Relaxed structures from a DFT study of P substituting for Co at the coincidence interface of Si-terminated CoSi2(111) with two sheets of graphene

They can include metastable forms and reference structures, such as a clean host or a free molecule. Learned potentials proposed many of the starting structures, and made any amorphous part.

A periodic cell (Co31PSi64), relaxed in r2SCAN+rVV10:
96
Lattice="10.6141 0 0 0 10.6141 0 0 0 10.6141" pbc="T T T"
Si 1.302 1.33 1.328
Si 9.309 1.33 1.327
Si 1.324 3.982 1.324
Si 3.974 4.003 1.326
Si 6.634 4.004 1.329
Si 9.287 3.98 1.32
Si 1.327 6.632 1.319
Si 3.974 6.612 1.331
Si 6.636 6.609 1.325
Si 9.285 6.634 1.324
Si 1.301 9.284 1.328
Si 9.31 9.285 1.326
Si 3.892 1.415 1.413
Si 6.72 1.415 1.412
Si 3.892 9.2 1.411
Si 6.719 9.2 1.413
Co 2.671 0 2.631
Co 7.941 0.001 2.633
Co 5.305 2.637 2.632
Co 5.306 7.979 2.632
Co 10.612 2.655 2.653
Co 2.65 5.307 2.652
Co 7.96 5.308 2.652
Co 10.612 7.959 2.651
Si 1.326 1.327 3.978
Si 3.977 1.33 4
Si 6.632 1.331 4.003
Si 9.286 1.323 3.976
Si 1.325 3.98 3.976
Si 3.981 3.982 3.978
Si 6.631 3.979 3.977
Si 9.284 3.981 3.98
Si 1.324 6.635 3.98
Si 3.982 6.633 3.976
Si 6.628 6.635 3.98
Si 9.287 6.633 3.976
Si 1.327 9.288 3.974
Si 3.973 9.286 4.003
Si 6.637 9.284 3.999
Si 9.285 9.29 3.98
Co 5.305 0 5.305
Co 10.613 0 5.304
Co 2.651 2.656 5.305
Co 7.961 2.655 5.304
Co 5.305 5.307 5.304
Co 10.612 5.307 5.304
Co 2.65 7.96 5.305
Co 7.96 7.958 5.304
Si 1.326 1.324 6.629
Si 3.974 1.331 6.609
Si 6.638 1.329 6.606
Si 9.284 1.326 6.634
Si 1.324 3.981 6.633
Si 3.982 3.979 6.629
Si 6.629 3.982 6.632
Si 9.287 3.98 6.628
Si 1.326 6.634 6.628
Si 3.979 6.635 6.631
Si 6.63 6.632 6.63
Si 9.286 6.634 6.633
Si 1.325 9.291 6.633
Si 3.979 9.283 6.606
Si 6.634 9.285 6.609
Si 9.285 9.288 6.63
Co 2.67 0 7.976
Co 7.941 0 7.978
Co 5.305 2.635 7.976
Co 10.613 2.655 7.957
Co 2.651 5.307 7.957
Co 7.96 5.307 7.956
Co -0.001 7.959 7.956
Co 5.306 7.977 7.977
Si 3.892 1.415 9.196
Si 6.718 1.414 9.199
Si 3.891 9.2 9.197
Si 6.72 9.198 9.195
Si 1.301 1.33 9.282
Si 9.31 1.33 9.281
Si 1.326 3.98 9.285
Si 3.974 4.005 9.284
Si 6.637 4.002 9.278
Si 9.284 3.982 9.29
Si 1.323 6.634 9.289
Si 3.977 6.61 9.28
Si 6.636 6.611 9.282
Si 9.287 6.632 9.285
Si 1.302 9.284 9.281
Si 9.309 9.285 9.281
P 5.306 0 10.611
Co 10.613 0 10.611
Co 2.669 2.635 10.611
Co 7.939 2.636 10.612
Co 5.306 5.307 10.612
Co 10.612 5.307 10.611
Co 2.672 7.978 10.611
Co 7.942 7.979 10.612

A periodic cell (C84Co35PSi72), relaxed in r2SCAN+rVV10 with the first 69 atoms held:
192
Lattice="5.6295 9.7506 0 -11.259 0 0 0 0 20.6422" pbc="T T T"
C -9.938 0.454 15.361
C -2.432 0.453 15.366
C -4.844 0.918 15.366
C -1.091 0.918 15.361
C -7.257 1.382 15.364
C -3.504 1.382 15.369
C -9.669 1.847 15.358
C -5.916 1.847 15.364
C -8.33 2.31 15.364
C -0.823 2.311 15.358
C -3.235 2.775 15.366
C 0.517 2.775 15.361
C -5.648 3.239 15.358
C -1.894 3.239 15.364
C -8.061 3.704 15.366
C -4.308 3.704 15.361
C -6.72 4.168 15.361
C 0.786 4.169 15.366
C -1.627 4.632 15.364
C 2.126 4.632 15.369
C -4.04 5.097 15.358
C -0.287 5.098 15.364
C -6.452 5.561 15.358
C -2.7 5.56 15.364
C -5.112 6.025 15.361
C 2.394 6.025 15.366
C -0.019 6.489 15.358
C 3.735 6.489 15.364
C -2.432 6.954 15.366
C 1.321 6.954 15.361
C -4.844 7.419 15.366
C -1.091 7.419 15.361
C -3.504 7.883 15.369
C 4.002 7.883 15.364
C -5.916 8.348 15.364
C 1.59 8.347 15.358
C -0.823 8.812 15.358
C 2.929 8.811 15.364
C -3.236 9.276 15.366
C 0.517 9.275 15.361
C -1.895 9.74 15.364
C 5.611 9.74 15.358
Si -9.134 0.296 18.769
Si -5.378 0.299 18.769
Si -1.629 0.3 18.769
Si -3.504 3.547 18.769
Si 0.252 3.55 18.769
Si -7.258 3.551 18.769
Si -5.378 6.8 18.769
Si -1.629 6.801 18.769
Si 2.125 6.797 18.769
Co -9.133 2.464 19.424
Co -5.382 2.466 19.424
Co -1.626 2.467 19.424
Co -7.255 5.717 19.424
Co -3.503 5.714 19.424
Co 0.248 5.716 19.424
Co -5.382 8.966 19.424
Co -1.626 8.968 19.424
Co 2.126 8.964 19.424
Si -7.257 1.382 20.189
Si -3.504 1.382 20.186
Si 0.249 1.382 20.189
Si -5.38 4.632 20.189
Si -1.627 4.632 20.189
Si 2.126 4.632 20.186
Si -3.504 7.883 20.186
Si 0.249 7.883 20.189
Si 4.002 7.883 20.189
Si -9.137 2.46 1.069
Si -5.382 2.463 1.073
Si -1.624 2.46 1.069
Si -7.257 5.719 1.067
Si -3.506 5.718 1.068
Si 0.248 5.715 1.064
Si -5.382 8.964 1.061
Si -1.633 8.964 1.069
Si 2.129 8.963 1.068
Co 0.248 1.376 1.84
Co -1.627 4.631 1.841
Co 2.124 4.631 1.839
Co -3.509 7.883 1.837
Co 0.248 7.88 1.84
Co 4.005 7.882 1.839
Co -7.265 1.376 1.854
Co -3.498 1.376 1.851
Co -5.381 4.639 1.853
Si -9.138 0.295 2.616
Si -5.381 0.296 2.58
Si -1.626 0.295 2.615
Si -7.259 3.547 2.582
Si -3.504 3.547 2.583
Si 0.249 3.545 2.579
Si -5.381 6.8 2.616
Si -1.631 6.799 2.58
Si 2.126 6.798 2.579
Si 0.245 1.383 4.117
Si -1.63 4.625 4.137
Si 2.119 4.624 4.136
Si -3.499 7.87 4.115
Si 0.245 7.871 4.137
Si 3.99 7.869 4.116
Si -7.277 1.365 4.158
Si -3.493 1.364 4.156
Si -5.385 4.641 4.158
Co -9.166 0.274 4.939
Co -5.385 0.284 4.88
Co -1.605 0.273 4.938
Co -7.266 3.542 4.881
Co -3.504 3.542 4.882
Co 0.244 3.532 4.884
Co -5.384 6.822 4.939
Co -1.639 6.793 4.884
Co 2.127 6.793 4.883
Si 0.243 5.705 5.641
Si -5.386 8.956 5.585
Si -9.136 2.469 5.66
Si -5.386 2.455 5.653
Si -1.635 2.467 5.66
Si -7.272 5.697 5.659
Si -3.5 5.696 5.66
Si -1.62 8.951 5.658
Si 2.108 8.952 5.658
Si -9.073 0.326 7.178
Si -5.385 0.273 7.187
Si -1.695 0.324 7.177
Si -7.275 3.546 7.187
Si -3.493 3.546 7.187
Si 0.244 3.56 7.161
Si -5.384 6.714 7.178
Si -1.612 6.777 7.162
Si 2.103 6.777 7.16
Co -5.384 2.454 7.942
Co 0.245 5.705 7.927
Co -9.145 2.424 7.961
Co -1.625 2.423 7.961
Co -7.238 5.726 7.961
Co -3.531 5.725 7.96
Co -1.662 8.965 7.959
Co 2.151 8.964 7.96
P -5.387 8.954 8.374
Si -7.218 1.398 8.596
Si -3.552 1.397 8.588
Si -5.385 4.572 8.589
Si -1.637 4.619 8.593
Si 2.127 4.62 8.586
Si 0.244 7.879 8.586
Si 0.245 1.555 8.735
Si -3.349 7.78 8.731
Si 3.838 7.779 8.74
C -6.197 0.453 12.011
C -2.444 0.454 12.018
C -8.61 0.919 12.022
C -4.857 0.918 12.01
C -7.269 1.383 12.009
C 0.237 1.383 12.034
C -9.681 1.847 12.032
C -2.176 1.847 12.02
C -4.589 2.311 12.011
C -0.836 2.312 12.029
C -7.001 2.776 12.01
C -3.249 2.775 12.012
C -5.661 3.239 12.014
C 1.846 3.239 12.023
C -8.073 3.704 12.015
C -0.567 3.703 12.019
C -2.981 4.168 12.012
C 0.773 4.168 12.019
C -5.393 4.632 12.016
C -1.64 4.633 12.011
C -7.805 5.097 12.016
C -4.052 5.097 12.019
C -6.466 5.561 12.02
C 1.04 5.561 12.018
C -1.371 6.026 12.016
C 2.381 6.025 12.017
C -3.784 6.489 12.024
C -0.031 6.489 12.021
C -6.197 6.953 12.021
C -2.444 6.954 12.023
C -4.856 7.418 12.024
C 2.648 7.418 12.019
C 0.237 7.883 12.021
C 3.989 7.882 12.018
C -2.175 8.348 12.026
C 1.577 8.347 12.02
C -4.589 8.811 12.028
C -0.836 8.812 12.022
C -3.248 9.276 12.027
C 4.258 9.277 12.022
C 1.845 9.74 12.015
C 5.598 9.74 12.03

A slab (C84Co35PSi72), relaxed in r2SCAN+rVV10 with the first 69 atoms held:
192
Lattice="5.6295 9.7506 0 -11.259 0 0 0 0 30.24" pbc="T T F"
C -9.938 0.454 9.83
C -2.432 0.453 9.834
C -4.844 0.918 9.834
C -1.091 0.918 9.83
C -7.257 1.382 9.833
C -3.504 1.382 9.837
C -9.669 1.847 9.827
C -5.916 1.847 9.832
C -8.33 2.31 9.832
C -0.823 2.311 9.827
C -3.235 2.775 9.834
C 0.517 2.775 9.83
C -5.648 3.239 9.827
C -1.894 3.239 9.832
C -8.061 3.704 9.834
C -4.308 3.704 9.83
C -6.72 4.168 9.83
C 0.786 4.169 9.834
C -1.627 4.632 9.833
C 2.126 4.632 9.837
C -4.04 5.097 9.827
C -0.287 5.098 9.832
C -6.452 5.561 9.827
C -2.7 5.56 9.832
C -5.112 6.025 9.83
C 2.394 6.025 9.834
C -0.019 6.489 9.827
C 3.735 6.489 9.832
C -2.432 6.954 9.834
C 1.321 6.954 9.83
C -4.844 7.419 9.834
C -1.091 7.419 9.83
C -3.504 7.883 9.837
C 4.002 7.883 9.833
C -5.916 8.348 9.832
C 1.59 8.347 9.827
C -0.823 8.812 9.827
C 2.929 8.811 9.832
C -3.236 9.276 9.834
C 0.517 9.275 9.83
C -1.895 9.74 9.832
C 5.611 9.74 9.827
Si -9.134 0.296 13.237
Si -5.378 0.299 13.237
Si -1.629 0.3 13.237
Si -3.504 3.547 13.237
Si 0.252 3.55 13.237
Si -7.258 3.551 13.237
Si -5.378 6.8 13.237
Si -1.629 6.801 13.237
Si 2.125 6.797 13.237
Co -9.133 2.464 13.892
Co -5.382 2.466 13.892
Co -1.626 2.467 13.892
Co -7.255 5.717 13.892
Co -3.503 5.714 13.892
Co 0.248 5.716 13.892
Co -5.382 8.966 13.892
Co -1.626 8.968 13.892
Co 2.126 8.964 13.892
Si -7.257 1.382 14.658
Si -3.504 1.382 14.655
Si 0.249 1.382 14.657
Si -5.38 4.632 14.657
Si -1.627 4.632 14.658
Si 2.126 4.632 14.655
Si -3.504 7.883 14.655
Si 0.249 7.883 14.657
Si 4.002 7.883 14.658
C -6.294 0.401 6.458
C -2.541 0.4 6.458
C -8.706 0.865 6.457
C -4.953 0.865 6.458
C -7.366 1.329 6.458
C 0.14 1.329 6.457
C -9.779 1.793 6.457
C -2.272 1.793 6.458
C -4.685 2.258 6.458
C -0.932 2.258 6.458
C -7.098 2.722 6.458
C -3.345 2.722 6.458
C -5.758 3.186 6.458
C 1.749 3.186 6.457
C -8.17 3.651 6.458
C -0.664 3.651 6.458
C -3.077 4.115 6.458
C 0.676 4.115 6.458
C -5.489 4.579 6.458
C -1.736 4.579 6.458
C -7.902 5.044 6.458
C -4.149 5.043 6.458
C -6.562 5.508 6.458
C 0.944 5.508 6.458
C -1.468 5.972 6.458
C 2.285 5.972 6.458
C -3.881 6.436 6.458
C -0.128 6.436 6.458
C -6.294 6.901 6.458
C -2.541 6.901 6.458
C -4.953 7.365 6.458
C 2.553 7.365 6.458
C 0.14 7.829 6.458
C 3.893 7.829 6.458
C -2.273 8.294 6.457
C 1.48 8.294 6.458
C -4.685 8.758 6.457
C -0.932 8.758 6.458
C -3.345 9.222 6.457
C 4.161 9.222 6.457
C 1.749 9.687 6.458
C 5.502 9.687 6.457
Si -9.135 2.467 16.178
Si -5.382 2.464 16.18
Si -1.628 2.467 16.177
Si -7.26 5.714 16.177
Si -3.502 5.713 16.177
Si 0.248 5.714 16.177
Si -5.382 8.964 16.172
Si -1.626 8.963 16.177
Si 2.122 8.962 16.177
Co 0.248 1.382 16.949
Co -3.504 7.881 16.947
Co -7.259 1.38 16.955
Co -3.502 1.38 16.953
Co -5.381 4.633 16.955
Co -1.624 4.633 16.964
Co 2.122 4.633 16.962
Co 0.248 7.877 16.963
Co 4 7.88 16.95
Si -9.135 0.297 17.684
Si -5.381 0.299 17.69
Si -1.627 0.297 17.686
Si -7.256 3.547 17.691
Si -3.505 3.547 17.693
Si 0.249 3.543 17.697
Si -5.381 6.8 17.686
Si -1.632 6.8 17.698
Si 2.127 6.8 17.698
Si 0.24 1.376 19.237
Si -3.51 7.871 19.235
Si 3.991 7.871 19.236
Si -7.269 1.371 19.257
Si -3.508 1.371 19.256
Si -5.389 4.627 19.258
Si -1.635 4.624 19.261
Si 2.115 4.624 19.26
Si 0.241 7.87 19.26
Co -9.152 0.284 19.983
Co -5.389 0.287 19.991
Co -1.627 0.284 19.986
Co -7.267 3.54 19.992
Co -3.512 3.54 19.994
Co 0.24 3.535 20.011
Co -5.389 6.799 19.987
Co -1.641 6.792 20.012
Co 2.121 6.792 20.012
Si -9.133 2.459 20.753
Si -5.389 2.455 20.757
Si -1.645 2.459 20.755
Si -7.265 5.696 20.755
Si -3.513 5.696 20.756
Si 0.24 5.706 20.767
Si -5.389 8.956 20.797
Si -1.629 8.963 20.752
Si 2.109 8.962 20.754
Si -9.149 0.284 22.24
Si -1.631 0.284 22.241
Si -5.39 6.794 22.242
Si -5.389 0.261 22.301
Si -7.289 3.551 22.302
Si -3.491 3.551 22.303
Si 0.239 3.566 22.309
Si -1.613 6.773 22.309
Si 2.093 6.773 22.31
Co -9.185 2.396 23.048
Co -5.39 2.453 23.038
Co 0.24 5.704 23.046
Co -1.707 8.947 23.047
Co 2.187 8.946 23.049
Co -1.595 2.396 23.051
Co -7.238 5.768 23.051
Co -3.542 5.769 23.051
Si -7.247 1.383 23.677
Si -3.534 1.384 23.68
Si -5.39 4.596 23.681
Si -1.672 4.601 23.698
Si 2.15 4.6 23.697
Si 0.239 7.911 23.696
Si 0.24 1.266 23.754
Si -3.604 7.925 23.752
Si 4.088 7.926 23.752
P -5.387 8.956 24.814

A slab (C84Co35PSi72), relaxed in r2SCAN+rVV10 with the first 69 atoms held:
192
Lattice="5.6295 9.7506 0 -11.259 0 0 0 0 30.24" pbc="T T F"
C -9.938 0.454 9.83
C -2.432 0.453 9.834
C -4.844 0.918 9.834
C -1.091 0.918 9.83
C -7.257 1.382 9.833
C -3.504 1.382 9.837
C -9.669 1.847 9.827
C -5.916 1.847 9.832
C -8.33 2.31 9.832
C -0.823 2.311 9.827
C -3.235 2.775 9.834
C 0.517 2.775 9.83
C -5.648 3.239 9.827
C -1.894 3.239 9.832
C -8.061 3.704 9.834
C -4.308 3.704 9.83
C -6.72 4.168 9.83
C 0.786 4.169 9.834
C -1.627 4.632 9.833
C 2.126 4.632 9.837
C -4.04 5.097 9.827
C -0.287 5.098 9.832
C -6.452 5.561 9.827
C -2.7 5.56 9.832
C -5.112 6.025 9.83
C 2.394 6.025 9.834
C -0.019 6.489 9.827
C 3.735 6.489 9.832
C -2.432 6.954 9.834
C 1.321 6.954 9.83
C -4.844 7.419 9.834
C -1.091 7.419 9.83
C -3.504 7.883 9.837
C 4.002 7.883 9.833
C -5.916 8.348 9.832
C 1.59 8.347 9.827
C -0.823 8.812 9.827
C 2.929 8.811 9.832
C -3.236 9.276 9.834
C 0.517 9.275 9.83
C -1.895 9.74 9.832
C 5.611 9.74 9.827
Si -9.134 0.296 13.237
Si -5.378 0.299 13.237
Si -1.629 0.3 13.237
Si -3.504 3.547 13.237
Si 0.252 3.55 13.237
Si -7.258 3.551 13.237
Si -5.378 6.8 13.237
Si -1.629 6.801 13.237
Si 2.125 6.797 13.237
Co -9.133 2.464 13.892
Co -5.382 2.466 13.892
Co -1.626 2.467 13.892
Co -7.255 5.717 13.892
Co -3.503 5.714 13.892
Co 0.248 5.716 13.892
Co -5.382 8.966 13.892
Co -1.626 8.968 13.892
Co 2.126 8.964 13.892
Si -7.257 1.382 14.658
Si -3.504 1.382 14.655
Si 0.249 1.382 14.657
Si -5.38 4.632 14.657
Si -1.627 4.632 14.658
Si 2.126 4.632 14.655
Si -3.504 7.883 14.655
Si 0.249 7.883 14.657
Si 4.002 7.883 14.658
C -6.321 0.383 6.458
C -2.569 0.383 6.459
C -8.734 0.848 6.459
C -4.981 0.847 6.459
C -7.394 1.312 6.459
C 0.112 1.312 6.458
C -9.807 1.776 6.458
C -2.3 1.776 6.458
C -4.713 2.24 6.458
C -0.96 2.24 6.458
C -7.126 2.705 6.459
C -3.373 2.705 6.459
C -5.785 3.169 6.458
C 1.721 3.169 6.458
C -8.198 3.633 6.459
C -0.692 3.633 6.458
C -3.105 4.098 6.459
C 0.648 4.098 6.459
C -5.517 4.562 6.458
C -1.764 4.562 6.459
C -7.93 5.026 6.459
C -4.177 5.026 6.458
C -6.59 5.491 6.458
C 0.916 5.491 6.458
C -1.496 5.955 6.459
C 2.257 5.955 6.459
C -3.909 6.419 6.458
C -0.156 6.419 6.458
C -6.321 6.884 6.458
C -2.569 6.883 6.459
C -4.981 7.348 6.459
C 2.525 7.348 6.459
C 0.112 7.812 6.458
C 3.865 7.812 6.459
C -2.3 8.276 6.458
C 1.453 8.276 6.458
C -4.713 8.741 6.458
C -0.96 8.741 6.458
C -3.373 9.205 6.459
C 4.133 9.205 6.458
C 1.721 9.669 6.458
C 5.474 9.669 6.458
Si -9.138 2.461 16.18
Si -5.381 2.464 16.184
Si -1.624 2.461 16.18
Si -7.256 5.72 16.178
Si -3.506 5.72 16.179
Si 0.248 5.715 16.175
Si -5.382 8.964 16.17
Si -1.633 8.964 16.18
Si 2.13 8.963 16.179
Co -3.509 7.884 16.949
Co -7.265 1.377 16.966
Co -3.497 1.377 16.963
Co 0.249 1.376 16.951
Co -5.381 4.64 16.965
Co -1.627 4.631 16.953
Co 2.125 4.632 16.951
Co 0.248 7.881 16.951
Co 4.005 7.883 16.951
Si -9.138 0.296 17.73
Si -5.381 0.297 17.693
Si -1.625 0.296 17.73
Si -7.258 3.548 17.694
Si -3.504 3.548 17.695
Si 0.249 3.545 17.693
Si -5.381 6.802 17.73
Si -1.63 6.8 17.693
Si 2.126 6.799 17.692
Si 0.245 1.385 19.228
Si -1.629 4.626 19.249
Si 2.119 4.626 19.248
Si -3.499 7.872 19.227
Si 0.245 7.872 19.249
Si 3.99 7.871 19.228
Si -7.277 1.366 19.27
Si -3.492 1.366 19.269
Si -5.384 4.643 19.27
Co -5.385 0.286 19.993
Co -7.267 3.544 19.994
Co -3.503 3.544 19.995
Co 0.244 3.534 19.999
Co -1.638 6.795 19.998
Co 2.127 6.795 19.998
Co -9.166 0.276 20.054
Co -1.604 0.275 20.054
Co -5.383 6.823 20.054
Si -5.385 8.958 20.699
Si -9.135 2.47 20.775
Si -5.386 2.457 20.764
Si -1.635 2.469 20.775
Si -7.271 5.7 20.774
Si -3.499 5.699 20.775
Si 0.244 5.707 20.755
Si -1.62 8.953 20.773
Si 2.109 8.954 20.773
Si -9.078 0.325 22.295
Si -5.384 0.273 22.299
Si -1.691 0.325 22.295
Si -7.276 3.55 22.3
Si -3.492 3.549 22.3
Si 0.245 3.56 22.276
Si -5.383 6.721 22.295
Si -1.614 6.781 22.276
Si 2.105 6.78 22.275
Co 0.246 5.707 23.04
Co -9.145 2.426 23.077
Co -1.624 2.425 23.077
Co -5.384 2.457 23.052
Co -7.237 5.73 23.076
Co -3.531 5.729 23.077
Co -1.662 8.968 23.075
Co 2.152 8.967 23.075
P -5.384 8.959 23.485
Si -7.217 1.401 23.703
Si -3.553 1.401 23.703
Si -5.384 4.573 23.702
Si -1.636 4.622 23.703
Si 2.127 4.623 23.704
Si 0.245 7.881 23.702
Si 0.245 1.564 23.869
Si -3.345 7.781 23.866
Si 3.837 7.782 23.865
